Relaxed structures from a DFT study of interstitial Cu at the As core of the Lomer edge dislocation in GaAs (F-43m)

They can include metastable forms and reference structures, such as a clean host or a free molecule. Learned potentials proposed many of the starting structures, and made any amorphous part.

The defect in the dipole's cell (As280CuGa280, charge +1), relaxed in r2SCAN:
561
Lattice="19.9079 -20.1493 -2.0116 19.9108 20.1493 1.9971 0 0 16.0337" pbc="T T T"
Ga 19.95 -18.003 -0.007
As 22.043 -16.565 -0.009
As 18.073 -16.512 -0.008
Ga 20.437 -12.25 -0.008
Ga 24.429 -12.285 -0.009
Ga 16.543 -12.142 -0.006
Ga 12.629 -11.979 -0.005
As 26.51 -10.884 -0.011
As 18.53 -10.754 -0.007
As 22.451 -10.812 -0.01
As 10.615 -10.673 -0.004
As 14.636 -10.679 -0.006
Ga 8.634 -6.674 -0.003
Ga 12.596 -6.675 -0.005
Ga 16.493 -6.565 -0.006
Ga 20.359 -6.478 -0.009
Ga 24.375 -6.476 -0.009
Ga 28.476 -6.387 -0.007
Ga 32.613 -6.4 -0.02
As 10.615 -5.361 -0.004
As 6.729 -5.224 -0.003
As 14.502 -5.224 -0.005
As 18.351 -5.036 -0.008
As 22.317 -5.03 -0.019
As 26.356 -4.977 -0.023
As 34.711 -4.982 -0.015
As 30.553 -4.876 -0.031
Ga 9.396 -1.238 -0.004
Ga 11.829 -1.238 -0.005
Ga 5.554 -0.822 -0.002
Ga 15.663 -0.821 -0.008
Ga 1.546 -0.743 -0.001
Ga 19.664 -0.739 -0.013
Ga 23.655 -0.663 -0.035
Ga 27.897 -0.657 -0.02
Ga 37.334 -0.699 -0.017
Ga 33.251 -0.616 -0.028
As 19.558 -19.404 1.998
Ga 18.29 -15.096 1.997
Ga 22.256 -15.142 1.996
As 20.327 -13.673 1.996
As 24.345 -13.737 1.995
As 16.474 -13.52 1.998
Ga 18.526 -9.361 1.997
Ga 22.449 -9.37 1.995
Ga 26.499 -9.399 1.994
Ga 10.615 -9.331 2
Ga 14.624 -9.334 1.998
As 8.607 -8.016 2.001
As 12.623 -8.016 1.999
As 16.576 -7.933 1.998
As 20.468 -7.899 1.996
As 24.463 -7.932 1.994
As 28.515 -7.88 1.993
Ga 10.617 -4.029 2
Ga 6.848 -3.865 2.001
Ga 14.384 -3.865 1.999
Ga 18.153 -3.627 1.997
Ga 22.084 -3.638 1.995
Ga 26.267 -3.563 1.994
Ga 30.751 -3.459 1.993
Ga 34.884 -3.536 1.992
As 8.793 -2.512 2
As 12.44 -2.51 2
As 5.125 -2.213 2.003
As 16.106 -2.211 1.998
As 20.042 -2.14 1.997
As 24 -2.075 1.995
As 28.324 -2.093 1.994
As 37.016 -2.117 1.991
As 32.899 -2.018 1.992
Cu 26.166 -0.837 1.993
Ga 8.18 1.91 2.002
Ga 13.039 1.912 1.998
Ga 4.053 2.098 2.004
Ga 17.16 2.102 1.997
Ga 21.156 2.167 1.996
Ga 35.924 2.208 1.99
Ga 25.076 2.268 1.996
Ga 28.78 2.682 1.994
Ga 32.255 2.678 1.992
As 10.611 3.108 2
As 6.238 3.469 2.002
As 14.98 3.47 1.998
As 19.072 3.596 1.997
As 23.024 3.669 1.996
As 26.764 3.942 1.994
As 34.278 3.929 1.992
As 30.519 4.272 1.993
Ga 8.6 7.717 2.001
Ga 12.634 7.717 1.999
Ga 16.71 7.866 1.998
Ga 20.7 7.905 1.997
Ga 24.596 8.013 1.995
Ga 28.511 8.174 1.994
As 10.617 9.242 1.999
As 14.632 9.264 1.998
As 18.687 9.338 1.998
As 22.609 9.398 1.995
As 26.504 9.472 1.995
Ga 24.648 13.585 1.995
Ga 16.781 13.674 1.997
Ga 20.782 13.672 1.997
As 18.833 15.121 1.997
As 22.791 15.112 1.996
Ga 19.952 -18.003 4.002
As 22.044 -16.565 4
As 18.075 -16.512 4.001
Ga 20.437 -12.25 4.001
Ga 24.429 -12.285 3.999
Ga 16.543 -12.142 4.002
Ga 12.629 -11.98 4.003
As 26.51 -10.884 3.999
As 18.53 -10.754 4.002
As 22.451 -10.812 4
As 10.615 -10.674 4.004
As 14.636 -10.68 4.002
Ga 8.634 -6.675 4.006
Ga 12.596 -6.675 4.003
Ga 16.493 -6.566 4.002
Ga 20.359 -6.478 4.001
Ga 24.374 -6.476 3.997
Ga 28.476 -6.387 3.994
Ga 32.612 -6.4 4.005
As 10.615 -5.361 4.005
As 6.729 -5.224 4.005
As 14.501 -5.224 4.004
As 18.351 -5.036 4.002
As 22.317 -5.03 4.01
As 26.356 -4.977 4.011
As 34.711 -4.981 3.999
As 30.553 -4.876 4.017
Ga 9.396 -1.238 4.005
Ga 11.829 -1.238 4.005
Ga 5.554 -0.822 4.007
Ga 15.663 -0.821 4.003
Ga 1.545 -0.743 4.009
Ga 19.664 -0.739 4.007
Ga 23.655 -0.663 4.025
Ga 27.897 -0.657 4.007
Ga 37.334 -0.698 3.998
Ga 33.251 -0.616 4.012
As 7.749 0.53 4.006
As 13.473 0.532 4.003
As 3.678 0.695 4.008
As 17.537 0.699 4.001
As 21.538 0.772 4.005
As 25.59 0.829 3.97
As 35.438 0.818 3.996
As 29.278 1.349 3.997
As 31.769 1.336 3.995
Ga 10.614 4.633 4.005
Ga 6.4 4.91 4.006
Ga 14.825 4.912 4.003
Ga 18.873 5.016 4.004
Ga 22.837 5.073 4.008
Ga 26.676 5.316 3.998
Ga 34.371 5.305 3.996
Ga 30.524 5.576 3.997
As 8.579 6.214 4.005
As 12.648 6.215 4.004
As 16.788 6.416 4.003
As 20.802 6.486 4.004
As 24.661 6.635 4
As 28.517 6.839 3.999
As 32.534 6.834 3.995
Ga 10.625 10.742 4.005
Ga 14.652 10.749 4.004
Ga 18.693 10.781 4.003
Ga 22.615 10.79 4
Ga 26.517 10.817 3.999
As 16.684 12.218 4.003
As 20.675 12.25 4.001
As 24.566 12.217 3.999
As 12.641 12.267 4.004
Ga 19.032 16.549 4.002
Ga 22.99 16.523 4.001
As 21.104 18.002 4.001
As 19.557 -19.404 6.006
Ga 18.291 -15.095 6.006
Ga 22.257 -15.141 6.005
As 20.328 -13.672 6.005
As 24.345 -13.736 6.004
As 16.475 -13.52 6.006
Ga 18.526 -9.361 6.006
Ga 22.451 -9.367 6.003
Ga 26.499 -9.394 6.002
Ga 10.615 -9.332 6.009
Ga 14.624 -9.334 6.007
As 8.607 -8.016 6.01
As 12.623 -8.016 6.008
As 16.575 -7.934 6.007
As 20.468 -7.899 6.006
As 24.462 -7.928 6.004
As 28.514 -7.873 6.003
Ga 10.614 -4.029 6.009
Ga 6.845 -3.863 6.01
Ga 14.382 -3.864 6.008
Ga 18.15 -3.625 6.007
Ga 22.118 -3.588 6.009
Ga 26.21 -3.513 6.008
Ga 34.848 -3.525 6.002
Ga 30.558 -3.362 6.009
As 8.79 -2.511 6.009
As 12.438 -2.511 6.009
As 5.122 -2.213 6.011
As 16.104 -2.212 6.006
As 20.037 -2.144 6.007
As 24.047 -2.108 6.002
As 37 -2.118 6
As 28.229 -2.04 6.015
As 32.843 -2.026 6.006
Ga 8.18 1.91 6.011
Ga 13.042 1.912 6.008
Ga 4.054 2.098 6.012
Ga 17.167 2.101 6.007
Ga 21.167 2.161 6.017
Ga 25.121 2.226 6.038
Ga 35.927 2.208 6.001
Ga 28.792 2.678 6.012
Ga 32.26 2.678 6
As 10.613 3.108 6.009
As 6.239 3.469 6.011
As 14.984 3.47 6.008
As 19.081 3.593 6.009
As 23.054 3.641 6.003
As 26.773 3.934 5.998
As 34.281 3.93 5.999
As 30.525 4.274 6
Ga 8.6 7.717 6.01
Ga 12.634 7.717 6.009
Ga 16.71 7.867 6.008
Ga 20.7 7.906 6.009
Ga 24.597 8.012 6.006
Ga 28.511 8.173 6.004
As 10.617 9.242 6.01
As 14.632 9.264 6.009
As 18.687 9.339 6.008
As 22.61 9.397 6.005
As 26.504 9.472 6.004
Ga 24.648 13.585 6.004
Ga 16.781 13.674 6.009
Ga 20.782 13.672 6.006
As 18.833 15.121 6.007
As 22.791 15.112 6.005
Ga 19.952 -18.003 8.01
As 22.044 -16.565 8.009
As 18.075 -16.511 8.009
Ga 24.43 -12.282 8.008
Ga 20.438 -12.249 8.009
Ga 16.543 -12.142 8.011
Ga 12.63 -11.98 8.012
As 26.51 -10.881 8.007
As 18.53 -10.754 8.01
As 22.451 -10.811 8.008
As 10.615 -10.676 8.013
As 14.636 -10.68 8.011
Ga 8.633 -6.674 8.014
Ga 12.595 -6.675 8.012
Ga 16.492 -6.565 8.011
Ga 20.361 -6.475 8.009
Ga 24.371 -6.467 8.007
Ga 28.468 -6.374 8.006
Ga 32.592 -6.38 8.007
As 10.614 -5.361 8.013
As 6.728 -5.223 8.014
As 14.501 -5.224 8.012
As 18.349 -5.037 8.01
As 22.312 -5.025 8.008
As 26.351 -4.971 8.007
As 34.701 -4.977 8.006
As 30.531 -4.856 8.008
Ga 9.396 -1.237 8.013
Ga 11.83 -1.238 8.013
Ga 5.554 -0.822 8.015
Ga 15.669 -0.821 8.011
Ga 1.544 -0.743 8.017
Ga 19.678 -0.739 8.012
Ga 23.711 -0.694 8.011
Ga 37.33 -0.698 8.005
Ga 27.823 -0.62 8.01
Ga 33.243 -0.618 8.009
As 7.748 0.53 8.015
As 13.476 0.532 8.011
As 3.678 0.695 8.017
As 17.546 0.697 8.01
As 21.574 0.749 8.01
As 25.617 0.809 8.012
As 35.434 0.817 8.004
As 29.286 1.34 8.01
As 31.773 1.341 8.005
Ga 10.614 4.633 8.013
Ga 6.401 4.91 8.015
Ga 14.827 4.911 8.012
Ga 18.877 5.014 8.013
Ga 22.847 5.059 8.012
Ga 26.678 5.307 8.008
Ga 34.372 5.305 8.004
Ga 30.527 5.576 8.005
As 8.58 6.215 8.014
As 12.649 6.215 8.013
As 16.79 6.415 8.013
As 20.809 6.478 8.01
As 24.664 6.631 8.007
As 28.517 6.834 8.006
As 32.535 6.835 8.004
Ga 10.621 10.745 8.013
Ga 14.651 10.75 8.015
Ga 18.693 10.782 8.013
Ga 22.615 10.79 8.009
Ga 26.517 10.817 8.008
As 16.684 12.218 8.014
As 20.675 12.249 8.01
As 24.566 12.217 8.008
As 12.639 12.265 8.02
Ga 22.986 16.524 8.009
Ga 19.021 16.552 8.011
As 21.098 18.002 8.01
As 19.557 -19.404 10.014
Ga 18.292 -15.095 10.013
Ga 22.257 -15.141 10.013
As 20.328 -13.672 10.013
As 24.345 -13.735 10.012
As 16.476 -13.519 10.016
Ga 18.526 -9.36 10.014
Ga 22.45 -9.365 10.012
Ga 26.498 -9.391 10.011
Ga 30.526 -9.4 10.01
Ga 10.615 -9.332 10.016
Ga 14.623 -9.334 10.015
As 8.607 -8.016 10.018
As 12.622 -8.017 10.016
As 16.575 -7.934 10.015
As 20.467 -7.898 10.013
As 24.461 -7.926 10.011
As 28.51 -7.871 10.01
Ga 10.614 -4.029 10.017
Ga 6.845 -3.863 10.018
Ga 14.382 -3.864 10.016
Ga 18.152 -3.624 10.013
Ga 22.12 -3.594 10.012
Ga 26.214 -3.514 10.011
Ga 34.84 -3.521 10.009
Ga 30.537 -3.359 10.01
As 8.79 -2.511 10.017
As 12.437 -2.511 10.017
As 5.122 -2.213 10.02
As 16.104 -2.212 10.014
As 20.04 -2.146 10.013
As 24.049 -2.115 10.012
As 36.997 -2.118 10.007
As 28.223 -2.027 10.011
As 32.835 -2.025 10.009
Ga 8.181 1.91 10.019
Ga 13.044 1.911 10.015
Ga 4.054 2.098 10.021
Ga 17.171 2.101 10.014
Ga 21.181 2.151 10.013
Ga 25.121 2.213 10.012
Ga 35.927 2.208 10.007
Ga 28.793 2.683 10.011
Ga 32.262 2.681 10.009
As 10.613 3.108 10.017
As 6.239 3.469 10.019
As 14.987 3.469 10.015
As 19.09 3.586 10.014
As 23.061 3.638 10.013
As 26.769 3.931 10.011
As 34.283 3.932 10.009
As 30.527 4.276 10.01
Ga 8.599 7.719 10.018
Ga 12.633 7.718 10.017
Ga 16.71 7.867 10.016
Ga 20.704 7.901 10.014
Ga 24.598 8.009 10.012
Ga 28.511 8.169 10.011
As 10.616 9.244 10.018
As 14.631 9.264 10.018
As 18.69 9.336 10.016
As 22.611 9.395 10.013
As 26.505 9.47 10.012
Ga 24.647 13.586 10.012
Ga 16.772 13.679 10.016
Ga 20.779 13.674 10.014
As 18.828 15.122 10.015
As 22.789 15.112 10.013
Ga 19.952 -18.003 12.017
As 22.044 -16.565 12.016
As 18.075 -16.511 12.017
Ga 24.429 -12.283 12.016
Ga 20.437 -12.249 12.017
Ga 16.543 -12.142 12.019
Ga 12.629 -11.979 12.021
As 26.51 -10.881 12.014
As 18.53 -10.754 12.019
As 22.451 -10.811 12.016
As 10.615 -10.674 12.021
As 14.636 -10.679 12.02
Ga 8.633 -6.674 12.022
Ga 12.595 -6.675 12.02
Ga 16.492 -6.565 12.019
Ga 20.361 -6.474 12.017
Ga 24.371 -6.467 12.015
Ga 28.469 -6.374 12.015
Ga 32.592 -6.38 12.011
As 10.614 -5.361 12.021
As 6.728 -5.224 12.022
As 14.5 -5.224 12.02
As 18.349 -5.036 12.017
As 22.312 -5.025 12.017
As 26.351 -4.971 12.014
As 34.701 -4.978 12.012
As 30.531 -4.856 12.011
Ga 9.396 -1.237 12.021
Ga 11.83 -1.238 12.021
Ga 5.554 -0.822 12.023
Ga 15.669 -0.821 12.018
Ga 1.544 -0.743 12.024
Ga 19.678 -0.739 12.015
Ga 23.711 -0.694 12.013
Ga 37.33 -0.698 12.01
Ga 27.823 -0.62 12.011
Ga 33.243 -0.618 12.008
As 7.748 0.53 12.023
As 13.476 0.531 12.019
As 3.678 0.695 12.025
As 17.545 0.697 12.017
As 21.574 0.749 12.016
As 25.617 0.809 12.012
As 35.435 0.817 12.01
As 29.286 1.34 12.011
As 31.773 1.341 12.013
Ga 10.614 4.633 12.021
Ga 6.401 4.911 12.023
Ga 14.827 4.911 12.019
Ga 18.877 5.014 12.015
Ga 22.848 5.059 12.014
Ga 26.678 5.307 12.014
Ga 34.372 5.305 12.013
Ga 30.527 5.576 12.015
As 8.58 6.215 12.022
As 12.648 6.215 12.02
As 16.791 6.413 12.018
As 20.81 6.477 12.018
As 24.664 6.631 12.016
As 28.517 6.834 12.016
As 32.536 6.835 12.014
Ga 14.646 10.755 12.02
Ga 18.691 10.783 12.018
Ga 22.614 10.791 12.016
Ga 26.516 10.817 12.015
As 16.681 12.219 12.019
As 20.673 12.25 12.018
As 24.565 12.217 12.015
As 12.633 12.273 12.021
Ga 22.985 16.524 12.018
Ga 19.018 16.553 12.019
As 21.096 18.001 12.018
As 19.558 -19.404 14.022
Ga 18.29 -15.095 14.022
Ga 22.256 -15.142 14.021
As 20.327 -13.673 14.021
As 24.345 -13.736 14.02
As 16.475 -13.52 14.024
Ga 18.526 -9.361 14.023
Ga 22.451 -9.367 14.02
Ga 26.499 -9.394 14.019
Ga 10.615 -9.331 14.025
Ga 14.624 -9.333 14.024
As 8.607 -8.016 14.026
As 12.623 -8.016 14.024
As 16.576 -7.933 14.023
As 20.468 -7.899 14.02
As 24.463 -7.928 14.018
As 28.514 -7.873 14.017
Ga 10.614 -4.029 14.025
Ga 6.845 -3.864 14.026
Ga 14.382 -3.864 14.024
Ga 18.15 -3.625 14.02
Ga 22.118 -3.588 14.015
Ga 26.21 -3.513 14.014
Ga 34.848 -3.525 14.015
Ga 30.558 -3.362 14.011
As 8.79 -2.511 14.025
As 12.437 -2.511 14.025
As 5.122 -2.214 14.028
As 16.104 -2.212 14.022
As 20.037 -2.144 14.02
As 24.047 -2.108 14.022
As 37 -2.118 14.014
As 28.229 -2.04 14.007
As 32.844 -2.026 14.012
Ga 8.18 1.91 14.027
Ga 13.042 1.911 14.023
Ga 4.054 2.098 14.029
Ga 17.167 2.101 14.02
Ga 21.167 2.16 14.009
Ga 25.121 2.226 13.986
Ga 35.927 2.208 14.013
Ga 28.792 2.678 14.009
Ga 32.26 2.678 14.019
As 10.613 3.108 14.025
As 6.239 3.469 14.027
As 14.984 3.469 14.023
As 19.082 3.592 14.019
As 23.054 3.641 14.023
As 26.773 3.934 14.024
As 34.281 3.93 14.018
As 30.525 4.274 14.02
Ga 8.599 7.718 14.026
Ga 12.633 7.718 14.024
Ga 16.71 7.867 14.021
Ga 20.7 7.906 14.018
Ga 24.597 8.012 14.018
Ga 28.511 8.173 14.018
As 10.615 9.244 14.024
As 14.631 9.263 14.022
As 18.687 9.338 14.021
As 22.61 9.397 14.019
As 26.504 9.472 14.019
Ga 24.647 13.586 14.02
Ga 16.773 13.678 14.023
Ga 20.779 13.673 14.022
As 18.828 15.121 14.022
As 22.789 15.112 14.021
As 7.749 0.53 16.031
As 13.473 0.532 16.028
As 3.678 0.695 16.033
As 17.537 0.699 16.026
As 21.538 0.772 16.02
As 35.438 0.818 16.018
As 29.277 1.349 16.024
As 31.769 1.336 16.023
Ga 10.613 4.633 16.029
Ga 6.4 4.91 16.031
Ga 14.825 4.912 16.027
Ga 18.873 5.016 16.023
Ga 22.837 5.073 16.018
Ga 26.676 5.316 16.024
Ga 34.371 5.305 16.021
Ga 30.524 5.576 16.023
As 8.579 6.215 16.03
As 12.647 6.215 16.028
As 16.788 6.415 16.026
As 20.802 6.485 16.023
As 24.661 6.635 16.023
As 28.517 6.839 16.023
As 32.534 6.834 16.022
Ga 10.621 10.745 16.029
Ga 14.651 10.749 16.026
Ga 18.693 10.782 16.026
Ga 22.614 10.79 16.024
Ga 26.517 10.818 16.024
As 16.684 12.217 16.026
As 20.674 12.249 16.026
As 24.566 12.217 16.024
As 12.64 12.265 16.021
Ga 22.986 16.524 16.026
Ga 19.021 16.552 16.027
As 21.098 18.001 16.026
As 25.591 0.829 16.054
